Relaxed structures: I41/a CaZnF4(112) on Pmn21 Ag3PS4(010)

1 cell of CaZnF4(112) on 1 of Ag3PS4(010), with [11-1] along [001]; the film is strained by +2.0% and −1.7% in the plane and −0.3% along its normal. The learned potential PET-MAD placed the film on the substrate, for up to three pairs of terminations. DFT then relaxed up to 6 Å on each side of the interface, with the rest of the substrate held and the rest of the film rigid, and the same atoms of each slab alone.

The interface (24 Ag, 12 Ca, 48 F, 8 P, 32 S and 12 Zn atoms), relaxed in r2SCAN+rVV10:
136
Lattice="6.4887 0 0 0 7.5571 0 0 0 60.48" pbc="T T F"
S 6.057 2.116 7.885
S 6.057 5.45 7.891
Ag 3.854 1.743 8.863
P 0.174 3.782 8.927
S 2.227 3.775 8.927
Ag 3.85 5.804 8.874
Ag 6.319 0.006 9.346
S 2.489 0 9.936
S 5.776 3.778 10.821
Ag 3.12 3.776 11.322
P 3.419 0 11.782
S 5.467 7.554 11.76
Ag 0.328 2.185 12.433
Ag 0.328 5.371 12.434
S 2.776 1.675 12.791
S 2.776 5.882 12.791
S 6.021 2.103 14.919
S 6.021 5.454 14.919
Ag 3.581 1.687 15.238
Ag 3.581 5.87 15.238
P 0.167 3.778 15.944
S 2.207 3.778 15.961
Ag 6.468 0 16.28
S 2.545 0 16.759
S 5.789 3.778 17.806
Ag 3.223 3.778 18.285
P 3.411 0 18.621
S 5.451 0 18.604
Ag 0.337 2.092 19.328
Ag 0.337 5.465 19.328
S 2.776 1.675 19.646
S 2.776 5.882 19.646
S 6.021 2.103 21.774
S 6.021 5.454 21.774
Ag 3.581 1.687 22.092
Ag 3.581 5.87 22.092
P 0.167 3.778 22.799
S 2.207 3.778 22.816
Ag 6.468 0 23.135
S 2.545 0 23.614
S 5.789 3.778 24.661
Ag 3.223 3.778 25.14
P 3.411 0 25.476
S 5.451 0 25.458
Ag 0.337 2.092 26.182
Ag 0.337 5.465 26.182
S 2.776 1.675 26.5
S 2.776 5.882 26.5
S 6.021 2.103 28.629
S 6.021 5.454 28.629
Ag 3.585 1.703 28.948
Ag 3.58 5.998 28.965
S 2.221 3.829 29.617
P 0.176 3.779 29.663
Ag 6.423 7.554 29.952
S 2.521 0.089 30.514
S 5.835 3.761 31.541
Ag 3.282 3.558 31.887
S 5.466 7.53 32.303
P 3.423 7.474 32.363
Ag 0.404 1.972 32.949
Ag 0.38 5.602 32.978
S 2.841 5.726 33.194
S 2.783 1.607 33.453
F 1.103 4.009 34.769
F 5.544 1.42 35.163
F 1.263 7.149 35.532
F 5.047 5.533 35.602
Zn 2.651 1.403 35.828
Ca 2.646 5.304 36.037
Zn 5.851 7.266 35.989
Ca 5.931 3.443 36.146
F 3.596 3.156 36.185
F 3.597 7.483 36.679
F 1.152 2.037 36.863
F 0.769 5.006 37.28
F 5.961 7.548 37.912
F 3.361 5.109 38.249
F 5.602 3.109 38.36
F 3.037 1.708 38.8
Ca 0.74 1.541 39.069
Zn 3.837 3.426 39.083
Ca 4.022 7.216 39.086
Zn 0.793 5.327 39.164
F 1.723 6.988 39.428
F 1.483 3.646 39.845
F 5.544 5.644 39.893
F 5.297 1.215 40.263
F 3.942 3.712 40.983
F 1.297 1.302 41.37
F 3.673 6.885 41.376
F 1.018 5.517 41.802
Ca 5.21 5.301 42.142
Zn 1.922 7.194 42.132
Zn 5.266 1.514 42.169
Ca 1.98 3.408 42.161
F 6.173 3.189 42.496
F 3.515 1.82 42.923
F 5.899 7.408 42.929
F 3.251 4.994 43.319
F 1.897 7.49 44.039
F 1.627 3.107 44.432
F 5.74 5.08 44.426
F 5.461 1.738 44.858
Ca 3.165 1.522 45.198
Zn 6.365 3.416 45.188
Zn 3.221 5.293 45.225
Ca 6.423 7.186 45.217
F 4.127 6.967 45.552
F 3.853 3.63 45.985
F 1.47 5.599 45.979
F 1.206 1.215 46.375
F 6.34 3.712 47.095
F 3.773 1.327 47.457
F 6.077 6.915 47.523
F 3.464 5.431 47.856
Ca 1.129 5.304 48.229
Zn 4.249 7.165 48.214
Zn 1.154 1.407 48.286
Ca 4.421 3.379 48.324
F 2.046 3.118 48.696
F 2.019 7.371 48.915
F 5.981 1.845 49.109
F 5.743 4.897 49.475
F 4.472 7.357 50.117
F 1.896 5.136 50.389
F 3.975 2.947 50.582
Zn 2.087 3.304 50.902
F 1.477 1.488 50.984
Ca 5.61 1.414 51.36
Zn 5.694 5.251 51.397
Ca 2.59 7.065 51.432
F 0.203 3.583 51.81
F 0.239 6.846 51.809
F 3.971 5.392 52.127
F 3.898 0.855 52.561

The strained slab of I41/a CaZnF4(112) alone (12 Ca, 48 F and 12 Zn atoms), relaxed in r2SCAN+rVV10:
72
Lattice="6.4887 0 0 0 7.5571 0 0 0 32" pbc="T T F"
F 1.254 4.08 7.137
F 1.179 7.103 7.553
F 4.963 1.35 7.891
F 4.929 5.646 7.883
Ca 2.568 5.428 8.25
Ca 6.03 3.521 8.322
Zn 5.957 7.24 8.304
F 3.671 3.443 8.677
Zn 3.066 1.632 8.779
F 1.176 1.983 9.102
F 3.257 7.359 9.284
F 0.682 5.145 9.563
F 5.896 0.036 10.217
F 5.658 3.098 10.569
F 3.146 5.119 10.746
F 3.109 1.815 10.98
Ca 0.729 1.558 11.362
Zn 3.996 3.526 11.398
Ca 4.017 7.186 11.45
Zn 0.893 5.328 11.466
F 1.684 7.058 11.814
F 1.382 3.61 12.215
F 5.557 5.568 12.155
F 5.3 1.221 12.584
F 3.946 3.717 13.303
F 1.3 1.307 13.691
F 3.676 6.891 13.697
F 1.021 5.522 14.123
Zn 5.269 1.52 14.49
Ca 1.983 3.413 14.482
Ca 5.214 5.306 14.463
Zn 1.925 7.2 14.452
F 6.176 3.195 14.817
F 3.518 1.826 15.244
F 5.902 7.414 15.25
F 3.255 5 15.64
F 1.9 7.496 16.36
F 5.743 5.086 16.747
F 1.631 3.112 16.753
F 5.464 1.744 17.178
Ca 3.168 1.527 17.519
Zn 6.368 3.421 17.508
Zn 3.224 5.298 17.546
Ca 6.427 7.192 17.538
F 4.131 6.973 17.873
F 3.857 3.635 18.306
F 1.473 5.604 18.3
F 1.209 1.221 18.696
F 6.343 3.717 19.416
F 3.776 1.332 19.778
F 6.08 6.921 19.844
F 3.467 5.437 20.176
Ca 1.132 5.31 20.55
Zn 4.252 7.171 20.535
Zn 1.157 1.412 20.607
Ca 4.424 3.384 20.645
F 2.049 3.124 21.017
F 2.022 7.376 21.236
F 5.984 1.851 21.429
F 5.746 4.902 21.796
F 4.475 7.362 22.438
F 1.899 5.141 22.709
F 3.978 2.952 22.903
Zn 2.09 3.31 23.223
F 1.48 1.494 23.305
Ca 5.613 1.419 23.681
Zn 5.697 5.256 23.717
Ca 2.593 7.07 23.753
F 0.206 3.588 24.13
F 0.243 6.851 24.13
F 3.974 5.397 24.448
F 3.901 0.86 24.882
